Relaxed surfaces of Ni2NbGa (P63/mmc)

Miller indices refer to the conventional cell with roughly a = 4.0 Å, c = 7.7 Å. A slab's termination, or an adsorbate's site, needn't be the most stable one. Unless it was free, the lattice is the bulk crystal's, which may come from another functional.

A (10-12) slab (16 Ga, 16 Nb and 32 Ni atoms, net moment 6.9 μB), relaxed in r2SCAN:
64
Lattice="4.0105 0 0 0 20.7063 0 0 0 25.1198" pbc="T T F"
Ni 0 0.721 7.491
Ni 2.005 2.453 7.613
Ni 2.005 6.918 8.4
Ga 0 5.591 8.523
Nb 0 8.436 8.514
Ga 0 15.996 8.519
Ni 2.005 17.273 8.471
Nb 0 18.877 8.502
Ga 2.005 0.312 8.566
Ga 2.005 11.222 8.773
Nb 0 2.64 9.125
Ni 2.005 4.375 9.089
Ni 2.005 14.757 9.107
Nb 0 13.131 9.216
Ni 2.005 8.931 9.911
Ni 0 10.596 9.878
Ni 0 0.168 10.071
Ni 2.005 19.16 10.059
Nb 2.005 6.374 10.748
Ni 0 4.627 10.826
Ni 0 14.987 10.862
Nb 2.005 16.67 10.865
Ga 2.005 3.383 11.267
Ga 0 8.601 11.28
Ga 2.005 13.688 11.269
Ga 0 18.882 11.386
Ni 0 12.413 11.637
Nb 2.005 0.391 11.733
Ni 0 2.076 11.679
Nb 2.005 10.747 11.731
Ni 0 6.506 12.469
Ni 2.005 8.286 12.56
Ni 0 16.814 12.56
Ni 2.005 18.594 12.651
Ni 2.005 2.317 13.441
Nb 0 4.002 13.387
Nb 0 14.354 13.389
Ni 2.005 12.688 13.483
Ga 2.005 6.218 13.734
Ga 2.005 16.499 13.84
Ga 0 1.01 13.853
Ga 0 11.412 13.851
Nb 0 8.43 14.255
Ni 2.005 10.113 14.257
Ni 2.005 20.473 14.293
Nb 0 18.726 14.371
Ni 2.005 4.226 15.049
Ni 0 5.94 15.061
Ni 2.005 14.504 15.242
Ni 0 16.169 15.209
Nb 2.005 11.97 15.904
Ni 0 0.019 16.03
Nb 2.005 1.754 15.995
Ni 0 10.343 16.013
Ga 0 13.878 16.347
Ga 0 4.082 16.554
Nb 2.005 6.223 16.618
Ni 0 7.828 16.648
Ga 2.005 9.104 16.601
Nb 2.005 16.664 16.606
Ga 2.005 19.51 16.596
Ni 0 18.183 16.72
Ni 0 1.941 17.507
Ni 2.005 3.673 17.629

A (10-12) slab (8 Ga, 8 Nb and 16 Ni atoms, net moment 3.8 μB), relaxed in r2SCAN with the first 13 atoms held:
32
Lattice="4.0105 0 0 0 10.3532 0 0 0 24.2422" pbc="T T F"
Ga 2.005 0.516 10.395
Ga 0 5.692 10.395
Nb 0 2.716 10.824
Ni 2.005 4.42 10.805
Ni 0 0.235 11.701
Ni 2.005 8.82 11.663
Nb 2.005 6.339 12.541
Ni 0 4.634 12.56
Ga 2.005 3.362 12.97
Ga 0 8.539 12.97
Nb 2.005 0.385 13.399
Ni 0 2.09 13.38
Ni 0 6.49 14.239
Ni 0 9.231 7.545
Nb 2.005 0.403 7.628
Ga 2.005 7.929 7.637
Ga 0 3.151 7.885
Ni 0 6.71 8.229
Nb 2.005 5.076 8.365
Ni 0 0.879 9.048
Ni 2.005 2.554 9.045
Nb 0 8.681 9.925
Ni 2.005 6.973 9.994
Ni 2.005 8.224 14.25
Ni 2.005 2.312 15.13
Nb 0 4.037 15.129
Ga 0 1.065 15.672
Ga 2.005 6.36 15.733
Nb 0 8.506 15.812
Ni 2.005 10.129 15.785
Ni 2.005 4.2 16.65
Ni 0 5.932 16.798

A (10-13) slab (20 Ga, 20 Nb and 40 Ni atoms, net moment 6.6 μB), relaxed in r2SCAN:
80
Lattice="4.0105 0 0 0 25.8847 0 0 0 25.0809" pbc="T T F"
Ga 0 2.576 7.625
Ga 2.005 7.34 8.243
Ni 0 0.085 8.292
Ni 2.005 13.149 8.254
Ga 0 20.23 8.304
Nb 2.005 4.363 8.379
Ni 0 8.617 8.371
Ni 0 5.968 8.544
Nb 0 17.244 8.471
Ni 2.005 21.51 8.452
Ni 2.005 1.752 8.575
Ni 2.005 18.871 8.631
Nb 2.005 10.23 8.687
Ni 0 14.735 8.666
Nb 0 23.121 8.777
Ga 0 12.311 9.127
Ga 2.005 25.289 9.266
Nb 2.005 14.53 10.234
Nb 0 1.469 10.318
Ni 2.005 5.885 10.33
Ni 0 10.204 10.258
Ni 2.005 23.119 10.334
Ni 0 18.814 10.382
Ga 0 4.524 10.465
Ni 2.005 3.207 10.605
Nb 0 7.567 10.578
Ni 2.005 11.899 10.596
Ga 2.005 17.514 10.581
Ni 0 16.175 10.671
Nb 2.005 20.511 10.674
Ni 0 24.787 10.676
Ga 2.005 9.647 11.5
Ga 0 22.553 11.588
Ni 2.005 7.376 12.296
Nb 0 11.742 12.287
Ni 0 3.096 12.394
Ni 2.005 16.025 12.444
Ni 0 20.292 12.383
Nb 2.005 24.665 12.376
Ga 2.005 1.757 12.54
Ga 0 14.7 12.54
Ni 2.005 13.375 12.637
Ni 0 0.418 12.687
Nb 2.005 4.734 12.705
Ni 0 9.108 12.698
Nb 0 17.657 12.793
Ni 2.005 22.023 12.785
Ga 0 6.847 13.493
Ga 2.005 19.752 13.58
Ni 0 4.612 14.405
Nb 2.005 8.888 14.407
Ni 0 13.225 14.41
Ni 2.005 0.308 14.476
Ga 2.005 11.885 14.5
Ni 2.005 17.5 14.485
Nb 0 21.832 14.503
Ga 0 24.876 14.616
Ni 2.005 6.28 14.747
Ni 0 10.585 14.699
Nb 0 2.046 14.763
Nb 2.005 14.87 14.847
Ni 0 19.195 14.822
Ni 2.005 23.514 14.75
Ga 2.005 4.111 15.814
Ga 0 17.089 15.954
Nb 0 6.279 16.304
Ni 2.005 10.528 16.45
Ni 0 14.665 16.415
Nb 2.005 19.169 16.394
Ni 2.005 1.763 16.506
Ni 0 23.431 16.537
Ni 2.005 7.889 16.629
Nb 0 12.156 16.61
Ni 0 20.782 16.71
Nb 2.005 25.037 16.702
Ni 0 3.43 16.788
Ga 0 9.17 16.777
Ni 2.005 16.25 16.827
Ga 2.005 22.059 16.838
Ga 0 0.939 17.456

A (11-20) slab (12 Ga, 12 Nb and 24 Ni atoms), relaxed in r2SCAN:
48
Lattice="6.9465 0 0 0 7.6769 0 0 0 24.8064" pbc="T T F"
Ga 0 0 7.261
Ga 0 3.838 7.261
Ni 4.606 0.655 7.472
Nb 2.356 1.919 7.547
Ni 4.606 3.183 7.472
Ni 2.341 4.494 7.472
Nb 4.591 5.758 7.547
Ni 2.341 7.022 7.472
Nb 5.777 1.919 9.342
Nb 1.169 5.758 9.342
Ga 3.473 0 9.431
Ni 1.123 0.667 9.395
Ni 1.123 3.171 9.395
Ga 3.473 3.838 9.431
Ni 5.823 4.506 9.395
Ni 5.823 7.009 9.395
Ga 0 0 11.408
Ni 4.637 0.675 11.408
Nb 2.313 1.919 11.389
Ni 4.637 3.164 11.408
Ga 0 3.838 11.408
Ni 2.309 4.513 11.408
Nb 4.634 5.758 11.389
Ni 2.309 7.002 11.408
Ga 3.473 0 13.398
Ni 1.164 0.675 13.398
Nb 5.786 1.919 13.418
Ni 1.164 3.164 13.398
Ga 3.473 3.838 13.398
Ni 5.782 4.513 13.398
Nb 1.161 5.758 13.418
Ni 5.782 7.002 13.398
Ga 0 0 15.376
Ni 4.597 0.667 15.411
Ni 4.597 3.171 15.411
Ga 0 3.838 15.376
Ni 2.35 4.506 15.411
Ni 2.35 7.009 15.411
Nb 2.304 1.919 15.464
Nb 4.642 5.758 15.464
Ni 1.132 0.655 17.334
Nb 5.829 1.919 17.259
Ni 1.132 3.183 17.334
Ni 5.814 4.494 17.334
Nb 1.117 5.758 17.259
Ni 5.814 7.022 17.334
Ga 3.473 0 17.546
Ga 3.473 3.838 17.546

A (10-10) slab (6 Ga, 6 Nb and 12 Ni atoms), relaxed in r2SCAN with the first 8 atoms held:
24
Lattice="4.0105 0 0 0 7.6769 0 0 0 24.042" pbc="T T F"
Nb 0 1.919 10.863
Ni 0 4.507 10.863
Ni 0 7.009 10.863
Ni 2.005 0.668 12.021
Ni 2.005 3.17 12.021
Nb 2.005 5.758 12.021
Ga 0 0 13.179
Ga 0 3.838 13.179
Ni 2.005 4.544 7.523
Ni 2.005 6.971 7.523
Nb 2.005 1.919 7.68
Ni 0 0.654 8.458
Ni 0 3.184 8.458
Nb 0 5.758 8.524
Ga 2.005 0.042 9.742
Ga 2.005 3.796 9.742
Ni 2.005 4.516 14.285
Ni 2.005 6.999 14.285
Nb 2.005 1.919 14.4
Ni 0 0.612 15.493
Ni 0 3.226 15.493
Nb 0 5.758 15.535
Ga 2.005 4.068 16.614
Ga 2.005 7.448 16.614

A (0001) slab (4 Ga, 4 Nb and 8 Ni atoms, net moment 0.3 μB), relaxed in r2SCAN with the first 6 atoms held:
16
Lattice="4.0105 0 0 -2.0053 3.4732 0 0 0 28.8827" pbc="T T F"
Ga 0 0 11.897
Ni 0 2.315 12.565
Nb 2.005 1.158 13.816
Ni 0 2.315 15.067
Ga 0 0 15.735
Ni 2.005 1.158 16.403
Ni 0 2.315 7.562
Ga 0 0 8.021
Ni 2.005 1.158 8.716
Nb 0 2.315 9.95
Ni 2.005 1.158 11.222
Nb 0 2.315 17.659
Ni 2.005 1.158 18.881
Ga 0 0 19.618
Ni 0 2.315 20.504
Nb 2.005 1.158 21.302

A (10-11) slab (16 Ga, 16 Nb and 32 Ni atoms, net moment 1.8 μB), relaxed in r2SCAN:
64
Lattice="8.0211 0 0 2.0053 8.426 0 0 0 27.4377" pbc="T T F"
Ga 8.025 3.071 7.294
Nb 1.984 1.176 8.023
Nb 6.038 1.178 8.011
Ni 6.019 8.103 8.328
Ni 2.003 8.099 8.352
Ni 1.965 3.568 8.821
Ni 6.056 3.569 8.814
Ga 4.006 6.881 8.792
Ga 8.026 6.871 8.787
Ni 4.012 2.027 9.15
Ni 8.019 1.906 9.378
Ni 2.005 5.915 9.713
Ni 6.016 5.927 9.71
Nb 4.017 4.331 10.242
Nb 8.015 4.322 10.245
Ga 2.034 2.123 10.662
Ga 5.986 2.118 10.659
Nb 6.01 8.315 10.747
Nb 2.012 8.266 10.827
Ni 4.02 6.663 11.314
Ni 8.013 6.66 11.307
Ni 4.011 2.206 11.948
Ni 8.02 2.213 11.929
Ga 2.004 5.552 12.1
Ga 6.018 5.563 12.106
Ni 2.014 0.485 12.4
Ni 6.007 0.481 12.397
Ni 4.011 4.485 12.921
Ni 8.022 4.492 12.923
Nb 2.007 2.857 13.497
Nb 6.013 2.859 13.494
Ga 4.012 0.623 13.722
Ga 8.02 0.645 13.716
Nb 4.009 6.836 13.941
Nb 8.024 6.835 13.944
Ni 2.005 5.208 14.517
Ni 6.015 5.202 14.515
Ni 1.997 0.782 15.038
Ni 6.025 0.787 15.04
Ga 4.011 4.142 15.337
Ga 8.019 4.131 15.332
Ni 2.005 7.488 15.489
Ni 6.017 7.481 15.509
Ni 1.996 3.031 16.124
Ni 6.023 3.034 16.131
Nb 4.004 1.428 16.61
Nb 8.027 1.379 16.69
Ga 3.982 7.571 16.775
Ga 8.05 7.575 16.778
Nb 1.999 5.362 17.196
Nb 6.022 5.372 17.192
Ni 4.011 3.779 17.725
Ni 8.021 3.767 17.727
Ni 6.018 7.788 18.06
Ni 2.004 7.666 18.287
Ga 2.01 2.813 18.646
Ni 4.05 6.126 18.617
Ni 7.981 6.124 18.623
Ga 6.011 2.823 18.651
Ni 4.013 1.594 19.085
Ni 8.018 1.591 19.109
Nb 2.026 0.092 19.414
Nb 5.994 0.09 19.427
Ga 6.012 6.623 20.144

A (20-23) slab (16 Ga, 16 Nb and 32 Ni atoms, net moment 4.4 μB), relaxed in r2SCAN with the first 25 atoms held:
64
Lattice="4.0105 0 0 2.0053 18.5556 0 0 0 26.5152" pbc="T T F"
Ga 2.005 14.655 11.102
Ni 4.011 1.129 11.717
Nb 2.005 7.29 11.701
Ni 4.011 13.452 11.685
Ga 4.011 9.528 11.821
Nb 2.005 11.767 11.94
Ni 4.011 17.928 11.924
Ni 4.011 5.605 11.956
Ga 2.005 4.402 12.539
Ni 4.011 3.199 13.122
Nb 4.011 15.593 13.138
Ni 2.005 9.431 13.154
Ga 2.005 17.831 13.258
Nb 2.005 1.514 13.377
Ni 4.011 7.675 13.361
Ni 2.005 13.907 13.393
Ga 4.011 12.704 13.976
Nb 4.011 5.34 14.575
Ni 2.005 11.501 14.559
Ni 4.011 17.734 14.591
Ga 2.005 7.578 14.695
Ni 2.005 3.655 14.83
Nb 4.011 9.816 14.814
Ni 2.005 15.978 14.798
Ga 4.011 2.452 15.413
Ni 2.005 13.286 7.58
Ni 4.011 11.561 7.675
Nb 2.005 0.674 7.777
Ni 2.005 17.692 7.78
Ga 4.011 16.414 8.065
Ga 2.005 11.279 8.787
Ni 2.005 15.353 8.822
Ni 4.011 1.374 8.982
Ni 2.005 3.018 8.959
Nb 4.011 9.148 9.005
Nb 4.011 13.646 9.075
Ni 2.005 7.562 9.247
Ga 4.011 6.305 9.528
Ni 2.005 5.153 10.24
Nb 2.005 17.58 10.206
Ni 4.011 11.354 10.301
Ga 2.005 1.233 10.444
Nb 4.011 3.492 10.459
Ni 2.005 9.651 10.515
Ni 4.011 15.852 10.507
Ni 2.005 1.241 16.001
Ga 4.011 15.816 16.039
Ni 4.011 7.392 16.073
Nb 2.005 13.604 16.059
Ni 2.005 5.736 16.305
Ni 4.011 11.974 16.286
Nb 2.005 18.139 16.258
Ga 2.005 10.833 16.996
Ni 4.011 9.563 17.246
Nb 2.005 3.357 17.343
Nb 2.005 8.04 17.424
Ni 2.005 15.834 17.354
Ga 4.011 5.325 17.554
Ni 4.011 1.756 17.707
Ni 4.011 14.149 17.701
Ga 2.005 0.626 18.479
Ni 2.005 17.904 18.704
Nb 4.011 16.339 18.884
Ga 2.005 14.43 19.276

A (21-30) slab (16 Ga, 16 Nb and 32 Ni atoms), relaxed in r2SCAN with the first 27 atoms held:
64
Lattice="7.6769 0 0 0 10.6109 0 0 0 24.8445" pbc="T T F"
Nb 1.919 5.305 10.453
Ni 4.507 5.305 10.453
Ni 7.009 5.305 10.453
Ni 0.668 3.032 10.891
Ni 3.17 3.032 10.891
Nb 5.758 3.032 10.891
Ga 0 0.758 11.328
Ga 3.838 0.758 11.328
Nb 1.919 9.095 11.766
Ni 4.507 9.095 11.766
Ni 7.009 9.095 11.766
Ni 0.668 6.821 12.203
Ni 3.17 6.821 12.203
Nb 5.758 6.821 12.203
Ga 0 4.548 12.641
Ga 3.838 4.548 12.641
Nb 1.919 2.274 13.079
Ni 4.507 2.274 13.079
Ni 7.009 2.274 13.079
Ni 0.668 0 13.516
Ni 3.17 0 13.516
Nb 5.758 0 13.516
Ga 0 8.337 13.954
Ga 3.838 8.337 13.954
Nb 1.919 6.063 14.391
Ni 4.507 6.063 14.391
Ni 7.009 6.063 14.391
Ga 0.17 10.559 7.43
Ga 3.668 10.559 7.43
Nb 1.919 8.346 7.932
Ni 4.517 8.318 7.933
Ni 6.999 8.318 7.933
Ni 0.67 6.105 8.344
Ni 3.169 6.105 8.344
Nb 5.758 6.107 8.39
Ga 3.856 3.781 8.579
Ga 7.659 3.781 8.579
Ni 4.452 1.513 9.144
Ni 7.063 1.513 9.144
Nb 1.919 1.49 9.167
Nb 5.758 9.877 9.527
Ni 0.686 9.849 9.649
Ni 3.153 9.849 9.649
Ga 0.007 7.584 10.046
Ga 3.831 7.584 10.046
Ni 0.666 3.808 14.807
Ni 3.172 3.808 14.807
Nb 5.758 3.8 14.864
Ga 3.883 1.505 15.22
Ga 7.632 1.505 15.22
Nb 1.919 9.845 15.724
Ni 4.501 9.81 15.8
Ni 7.014 9.81 15.8
Nb 5.758 7.623 15.968
Ni 0.661 7.588 16.076
Ni 3.178 7.588 16.076
Ga 0.082 5.337 16.7
Ga 3.757 5.337 16.7
Nb 1.919 2.973 16.846
Ni 4.497 3.037 16.914
Ni 7.019 3.037 16.914
Nb 5.758 0.839 17.216
Ni 0.713 0.814 17.32
Ni 3.125 0.814 17.32

A (11-21) slab (24 Ga, 24 Nb and 48 Ni atoms), relaxed in r2SCAN:
96
Lattice="8.6614 0 0 3.0903 12.727 0 0 0 26.421" pbc="T T F"
Ga 1.701 0.715 7.558
Ni 5.668 8.54 7.74
Ni 8.393 2.104 7.785
Nb 5.742 11.022 8.204
Ga 4.064 1.773 8.253
Ni 1.998 3.172 8.254
Ga 9.508 7.947 8.263
Ni 7.839 9.678 8.293
Nb 8.545 4.58 8.364
Ni 2.046 5.877 8.587
Ni 7.933 12.256 8.58
Nb 4.105 4.43 9.032
Ga 3.737 9.281 9.03
Nb 9.977 10.768 8.989
Ga 6.504 2.934 9.085
Ni 4.372 6.93 9.145
Ni 7.059 0.556 9.186
Ni 6.446 5.438 9.429
Ni 3.626 11.85 9.356
Nb 6.667 7.996 9.807
Nb 0.632 1.753 9.939
Ni 2.758 0.088 10.006
Ni 8.692 6.397 10.078
Ga 1.591 4.429 10.405
Ga 7.421 10.833 10.383
Ni 3.112 2.565 10.505
Ni 8.995 8.957 10.499
Nb 2.358 7.297 10.734
Nb 5.102 0.916 10.8
Ni 5.304 3.584 11.138
Ni 2.538 9.96 11.072
Ga 4.976 5.999 11.288
Ga 10.834 12.351 11.276
Ni 4.602 8.405 11.363
Ni 7.323 2.002 11.491
Nb 7.617 4.555 11.612
Nb 4.809 10.978 11.606
Ni 6.81 9.3 12.094
Ga 2.488 1.078 12.233
Ni 0.926 2.925 12.185
Ga 8.368 7.424 12.213
Ni 9.87 5.587 12.455
Ni 7.081 11.953 12.469
Nb 3.253 3.957 12.74
Nb 9.13 10.331 12.712
Ni 3.414 6.552 13.042
Ni 6.197 0.194 13.08
Ga 3.132 8.936 13.164
Ga 5.834 2.571 13.257
Ni 2.769 11.314 13.341
Ni 5.552 4.955 13.379
Nb 8.497 1.176 13.709
Nb 5.713 7.551 13.681
Ni 7.757 5.92 13.966
Ni 4.976 12.282 13.952
Ga 9.259 4.083 14.208
Ni 8.041 8.583 14.236
Ga 6.478 10.43 14.188
Ni 2.156 2.207 14.327
Nb 4.157 0.53 14.815
Nb 10.01 6.953 14.809
Ni 10.304 9.505 14.93
Ni 4.364 3.102 15.058
Ga 3.99 5.508 15.133
Ga 9.883 11.884 15.145
Ni 6.428 1.547 15.349
Ni 3.662 7.923 15.283
Nb 3.864 10.592 15.621
Nb 6.608 4.211 15.687
Ni 8.632 2.55 15.922
Ni 5.854 8.943 15.916
Ga 1.545 0.675 16.038
Ga 7.375 7.078 16.016
Ni 8.936 5.11 16.343
Ni 6.209 11.42 16.415
Nb 8.334 9.755 16.483
Nb 2.299 3.512 16.614
Ni 2.52 6.069 16.992
Ni 8.431 12.385 17.065
Ni 10.568 10.951 17.235
Ni 4.594 4.578 17.276
Ga 2.462 8.574 17.336
Nb 7.65 0.74 17.432
Ga 5.229 2.227 17.391
Nb 4.861 7.078 17.389
Ni 6.92 5.631 17.834
Ni 4.123 11.979 17.841
Ni 1.127 1.83 18.128
Nb 9.082 6.927 18.057
Nb 3.224 0.486 18.217
Ga 8.12 3.561 18.158
Ni 6.968 8.335 18.167
Ga 4.903 9.734 18.168
Ni 9.234 9.404 18.636
Ni 3.299 2.967 18.681
Ga 7.265 10.793 18.863

A (11-23) slab (14 Ga, 14 Nb and 28 Ni atoms, net moment 1.4 μB), relaxed in r2SCAN with the first 20 atoms held:
56
Lattice="6.9465 0 0 3.4732 9.7532 0 0 0 25.4516" pbc="T T F"
Ga 6.946 9.064 10.959
Ni 2.315 3.043 11.336
Nb 5.789 6.316 11.353
Ni 9.262 9.59 11.371
Ga 6.946 3.569 11.748
Nb 1.158 0.821 12.143
Ni 8.104 7.301 12.125
Ni 4.631 4.095 12.16
Ga 3.473 7.827 12.537
Ni 5.789 1.806 12.914
Nb 2.315 5.08 12.932
Ni 5.789 8.353 12.949
Ga 3.473 2.332 13.326
Ni 1.158 2.858 13.739
Ni 4.631 6.064 13.704
Nb 8.104 9.338 13.721
Ga 6.946 6.59 14.116
Ni 2.315 0.569 14.493
Nb 5.789 3.843 14.51
Ni 9.262 7.116 14.528
Ni 1.184 1.236 7.551
Ni 8.226 7.771 7.626
Ga 3.494 1.71 7.676
Nb 4.306 4.257 7.787
Ni 5.898 2.346 8.218
Ni 2.316 5.617 8.202
Ga 6.874 5.94 8.284
Nb 5.875 8.704 8.339
Nb 1.382 3.295 8.946
Ni 4.601 6.556 8.948
Ni 4.598 0.019 8.99
Ga 6.913 0.483 9.354
Ni 5.85 4.328 9.721
Ni 2.321 1.027 9.818
Nb 9.245 7.549 9.786
Ga 3.451 4.878 10.257
Nb 4.599 2.146 10.425
Ni 4.633 8.519 10.541
Ni 8.05 5.339 10.576
Ga 6.948 1.048 14.839
Ni 4.607 1.564 15.32
Ni 8.023 4.865 15.255
Nb 4.684 8.119 15.267
Ga 3.435 5.181 15.529
Nb 2.155 2.633 16.131
Ni 5.693 5.871 16.136
Ni 9.364 9.021 16.2
Nb 7.886 6.982 16.737
Ga 3.596 0.028 16.812
Ni 4.561 3.513 16.804
Ni 1.182 0.364 16.858
Nb 6.072 1.601 17.333
Ga 6.932 4.125 17.339
Ni 2.23 4.951 17.508
Ni 5.648 7.999 17.461
Ga 3.534 6.987 17.628

A (10-16) slab (18 Ga, 18 Nb and 36 Ni atoms, net moment 5.2 μB), relaxed in r2SCAN:
72
Lattice="4.0105 0 0 0 22.2084 0 0 0 24.8384" pbc="T T F"
Ni 2.005 1.557 7.535
Ga 0 2.833 7.597
Ni 2.005 16.18 7.574
Nb 2.005 8.629 7.695
Ga 2.005 13.783 7.747
Ni 2.005 11.306 7.887
Ni 2.005 4.058 8.022
Nb 2.005 18.74 7.964
Ni 0 20.197 8.575
Ga 2.005 21.607 8.596
Nb 0 5.459 8.714
Ga 0 10.432 8.684
Ni 0 12.823 8.667
Ni 0 8.007 8.934
Nb 0 15.489 8.875
Ni 0 0.702 8.985
Nb 2.005 2.231 9.792
Ni 2.005 17.052 9.796
Ni 2.005 9.606 9.893
Ga 0 18.342 10.027
Ga 2.005 7.206 10.095
Nb 2.005 12.203 10.192
Ni 2.005 19.706 10.212
Ni 2.005 4.824 10.298
Ni 0 13.764 10.965
Nb 0 21.224 10.968
Ni 0 6.376 11.107
Ga 2.005 15.062 11.16
Ga 0 3.966 11.313
Ni 0 1.563 11.381
Ni 0 16.372 11.387
Nb 0 8.988 11.473
Ni 2.005 10.503 12.212
Nb 2.005 17.921 12.161
Ni 2.005 3.096 12.3
Ga 2.005 0.721 12.419
Ga 0 11.826 12.419
Ni 2.005 20.555 12.539
Ni 2.005 13.148 12.627
Nb 2.005 5.731 12.677
Nb 0 14.663 13.365
Ni 0 7.279 13.451
Ga 0 19.685 13.526
Ni 0 22.089 13.457
Ga 2.005 8.589 13.678
Ni 0 17.275 13.732
Nb 0 2.427 13.87
Ni 0 9.887 13.873
Ni 2.005 18.827 14.54
Ni 2.005 3.945 14.627
Nb 2.005 11.449 14.647
Ga 2.005 16.446 14.743
Ga 0 5.309 14.812
Ni 2.005 14.045 14.945
Ni 2.005 6.599 15.042
Nb 2.005 21.42 15.046
Ni 0 0.741 15.853
Ni 0 15.645 15.904
Nb 0 8.162 15.964
Nb 0 18.192 16.125
Ga 2.005 2.044 16.242
Ni 0 10.828 16.171
Ga 0 13.219 16.155
Ni 0 3.454 16.263
Ni 2.005 19.594 16.816
Nb 2.005 4.912 16.875
Ni 2.005 12.345 16.952
Ga 2.005 9.869 17.091
Nb 2.005 15.022 17.143
Ga 0 20.818 17.242
Ni 2.005 7.471 17.264
Ni 2.005 22.094 17.303

A (11-22) slab (24 Ga, 24 Nb and 48 Ni atoms), relaxed in r2SCAN:
96
Lattice="8.6614 0 0 0 13.8929 0 0 0 25.4441" pbc="T T F"
Ga 4.243 0.142 7.603
Ga 4.243 7.089 7.603
Ni 3.924 4.769 7.891
Ni 8.321 5.605 7.86
Ni 3.924 11.716 7.891
Ni 8.321 12.552 7.86
Nb 4.942 2.557 8.548
Nb 4.942 9.503 8.548
Nb 0.562 0.884 8.67
Nb 0.562 7.83 8.67
Ni 1.946 5.813 8.84
Ni 1.946 12.76 8.84
Ga 6.657 0.067 8.925
Ni 6.254 4.627 8.881
Ga 6.657 7.013 8.925
Ni 6.254 11.574 8.881
Ga 2.295 3.427 8.96
Ga 2.295 10.373 8.96
Ni 2.982 1.127 9.439
Ni 7.387 2.405 9.416
Ni 2.982 8.073 9.439
Ni 7.387 9.352 9.416
Nb 8.53 4.734 10.04
Nb 8.53 11.68 10.04
Nb 4.189 5.678 10.101
Nb 4.189 12.624 10.101
Ni 5.255 1.143 10.573
Ni 0.967 2.357 10.628
Ni 5.255 8.09 10.573
Ni 0.967 9.303 10.628
Ga 5.967 3.494 11.015
Ga 1.576 6.887 11.008
Ga 5.967 10.441 11.015
Ga 1.576 13.834 11.008
Ni 2.153 4.567 11.295
Ni 6.467 5.827 11.259
Ni 2.153 11.513 11.295
Ni 6.467 12.773 11.259
Nb 7.607 1.099 11.705
Nb 7.607 8.046 11.705
Nb 3.264 2.323 11.779
Nb 3.264 9.269 11.779
Ni 4.367 4.622 12.439
Ni 4.367 11.569 12.439
Ni 8.657 5.749 12.459
Ni 8.657 12.695 12.459
Ga 0.588 3.463 12.726
Ga 4.976 6.936 12.718
Ga 0.588 10.409 12.726
Ga 4.976 13.883 12.718
Ni 1.197 1.149 13.005
Ni 5.569 2.276 12.985
Ni 1.197 8.095 13.005
Ni 5.569 9.222 12.985
Nb 6.618 4.572 13.739
Nb 2.3 5.796 13.665
Nb 6.618 11.519 13.739
Nb 2.3 12.743 13.665
Ni 3.411 1.094 14.149
Ni 3.411 8.04 14.149
Ni 7.758 2.354 14.185
Ni 7.758 9.3 14.185
Ga 8.258 0.021 14.429
Ga 3.988 3.414 14.436
Ga 8.258 6.967 14.429
Ga 3.988 10.361 14.436
Ni 4.597 5.83 14.816
Ni 4.597 12.777 14.816
Ni 0.309 4.617 14.871
Ni 0.309 11.563 14.871
Nb 1.375 2.204 15.343
Nb 1.375 9.151 15.343
Nb 5.696 1.26 15.404
Nb 5.696 8.207 15.404
Ni 2.582 4.6 16.005
Ni 6.838 5.879 16.028
Ni 2.582 11.547 16.005
Ni 6.838 12.825 16.028
Ga 7.569 3.54 16.519
Ga 3.269 6.9 16.485
Ga 7.569 10.487 16.519
Ga 3.269 13.847 16.485
Ni 7.971 1.154 16.563
Ni 3.618 2.34 16.604
Ni 7.971 8.1 16.563
Ni 3.618 9.287 16.604
Nb 5.002 4.357 16.774
Nb 5.002 11.303 16.774
Nb 0.622 6.03 16.896
Nb 0.622 12.976 16.896
Ni 1.64 1.296 17.554
Ni 5.904 2.132 17.584
Ni 1.64 8.242 17.554
Ni 5.904 9.079 17.584
Ga 1.321 3.616 17.841
Ga 1.321 10.562 17.841

A (20-21) slab (14 Ga, 14 Nb and 28 Ni atoms, net moment 0.6 μB), relaxed in r2SCAN with the first 21 atoms held:
56
Lattice="4.0105 0 0 2.0053 15.7417 0 0 0 26.3482" pbc="T T F"
Ni 4.011 15.116 11.06
Ga 2.005 10.465 11.195
Ni 4.011 5.814 11.33
Ni 2.005 1.815 11.612
Nb 4.011 8.338 11.901
Ga 2.005 14.209 12.042
Nb 2.005 4.339 12.183
Ni 4.011 10.861 12.471
Ni 2.005 6.862 12.754
Ga 4.011 2.211 12.889
Ni 4.011 13.302 13.024
Ni 2.005 9.303 13.306
Nb 2.005 0.084 13.594
Ga 4.011 5.955 13.736
Nb 2.005 11.826 13.877
Ni 2.005 2.607 14.165
Ni 2.005 14.35 14.448
Ga 4.011 9.699 14.582
Ni 2.005 5.048 14.717
Ni 4.011 1.049 15
Nb 2.005 7.572 15.288
Ni 2.005 4.172 7.555
Ga 4.011 10.965 7.793
Ni 4.011 0.253 7.901
Ni 2.005 6.495 8.087
Ni 4.011 2.573 8.268
Nb 2.005 9.076 8.585
Ga 4.011 14.96 8.623
Nb 4.011 5.123 8.839
Ni 2.005 11.559 9.089
Ni 4.011 7.654 9.245
Ga 2.005 2.891 9.481
Ni 2.005 14.028 9.645
Ni 4.011 10.043 9.987
Nb 4.011 0.833 10.206
Ga 2.005 6.801 10.388
Nb 4.011 12.592 10.453
Ni 4.011 3.374 10.81
Ga 4.011 13.435 15.442
Nb 4.011 3.574 15.663
Ni 2.005 10.071 15.881
Ni 4.011 6.113 16.117
Ga 2.005 1.446 16.243
Ni 2.005 12.502 16.354
Ni 4.011 8.57 16.679
Nb 2.005 15.03 17.042
Ga 2.005 5.385 17.284
Nb 4.011 11.006 17.333
Ni 4.011 1.801 17.649
Ni 4.011 13.509 17.815
Ni 4.011 4.353 18.103
Ga 2.005 8.936 18.134
Ni 2.005 0.271 18.26
Nb 4.011 6.956 18.415
Nb 2.005 2.92 18.564
Ga 2.005 12.473 18.73
